Relaxed structures: NaSbO3/Sr0.5Pb0.5Hf0.5Ti0.5O3 on SrTiO3(001)

Each layer is strained to the substrate's lattice, and an alloy is one ordered cell. In a superlattice, the layers' middles were held while the interfaces relaxed.

A superlattice of the two layers (Hf6Na11O72Pb6Sb11Sr7Ti7), relaxed in r2SCAN:
120
Lattice="5.524 0 0 0 5.524 0 -0.0013 -0.0002 47.7422" pbc="T T T"
Ti 2.749 2.736 0.036
O 4.012 1.227 0.1
O 4.28 3.989 0.123
Na 5.508 2.62 1.839
Na 2.794 5.375 1.838
O 0.436 0.09 1.898
O 2.405 2.807 1.882
O 3.918 1.148 3.478
O 4.373 3.917 3.466
Sb 2.767 2.755 3.806
Sb 5.52 5.519 3.812
O 1.161 1.585 4.138
O 1.602 4.347 4.128
Na 2.718 0.18 5.707
O 3.247 2.644 5.722
Na 0.045 2.944 5.71
O 5.04 5.399 5.726
O 1.167 1.585 7.289
O 1.595 4.347 7.289
Sb 0 0 7.634
Sb 2.762 2.762 7.634
O 3.929 1.177 7.979
O 4.357 3.939 7.979
O 0.491 0.118 9.542
Na 5.479 2.575 9.542
O 2.271 2.88 9.542
Na 2.807 5.337 9.542
O 3.929 1.177 11.106
O 4.357 3.939 11.106
Sb 0 0 11.451
Sb 2.762 2.762 11.451
O 1.167 1.585 11.796
O 1.595 4.347 11.796
Na 2.717 0.187 13.359
O 3.253 2.644 13.359
Na 0.045 2.949 13.359
O 5.033 5.406 13.359
O 1.164 1.591 14.915
O 1.598 4.355 14.948
Sb 5.519 0.007 15.262
Sb 2.763 2.762 15.268
O 3.925 1.177 15.611
O 4.358 3.941 15.613
O 0.462 0.167 17.17
Na 5.495 2.59 17.167
O 2.29 2.834 17.18
Na 2.787 5.345 17.172
O 4.361 3.931 18.733
O 3.883 1.129 18.853
Sb 2.762 2.771 19.099
Sb 5.521 5.516 19.073
O 1.618 4.383 19.309
O 1.164 1.59 19.454
O 3.093 2.796 21.02
O 5.253 5.399 20.999
Sr 2.727 0.13 21.164
Na 5.517 2.881 21.198
O 1.229 1.637 22.854
O 1.639 4.344 23.013
Hf 5.517 0.038 23.082
Ti 2.773 2.795 23.081
O 3.861 1.21 23.195
O 4.28 3.934 23.236
O 2.604 2.743 25.072
Pb 0.041 2.775 25.089
Sr 2.771 5.514 25.121
O 0.121 0.035 25.163
O 4.422 1.565 27.132
O 3.925 4.436 27.119
Ti 0.022 0.002 27.168
O 1.623 1.053 27.232
Hf 2.764 2.756 27.17
O 1.086 3.923 27.201
Pb 5.519 2.763 29.216
Sr 2.778 5.51 29.227
O 5.495 5.512 29.186
O 2.784 2.772 29.267
Hf -0.001 0 31.281
O 3.827 1.148 31.281
O 1.175 1.672 31.282
Ti 2.761 2.762 31.281
O 4.348 3.852 31.281
O 1.696 4.376 31.281
Sr 2.761 0 33.339
Pb -0.001 2.762 33.339
O 2.761 2.762 33.297
O -0.001 -0.001 33.381
Ti -0.001 0 35.396
O 1.613 1.066 35.396
O 4.433 1.587 35.396
Hf 2.761 2.762 35.396
O 1.089 3.937 35.396
O 3.909 4.458 35.397
O -0.001 0 37.412
Sr 2.761 0 37.454
Pb -0.001 2.761 37.454
O 2.761 2.761 37.496
Hf 0.001 0.003 39.502
O 3.831 1.155 39.535
O 1.167 1.678 39.5
Ti 2.755 2.766 39.528
O 4.339 3.865 39.545
O 1.694 4.384 39.502
O 2.689 2.757 41.534
Sr 2.756 0.013 41.579
Pb 0.026 2.773 41.581
O 0.061 5.523 41.624
Ti 5.51 0.003 43.592
O 4.425 1.576 43.562
O 3.918 4.457 43.565
O 1.588 1.084 43.703
Hf 2.764 2.765 43.661
O 1.105 3.965 43.699
Sr 2.763 0.01 45.707
O 2.935 2.758 45.723
Pb 5.493 2.776 45.715
O 5.343 5.496 45.713
O 1.292 1.469 47.465
O 1.517 4.241 47.478
Sb 0.013 5.5 47.718
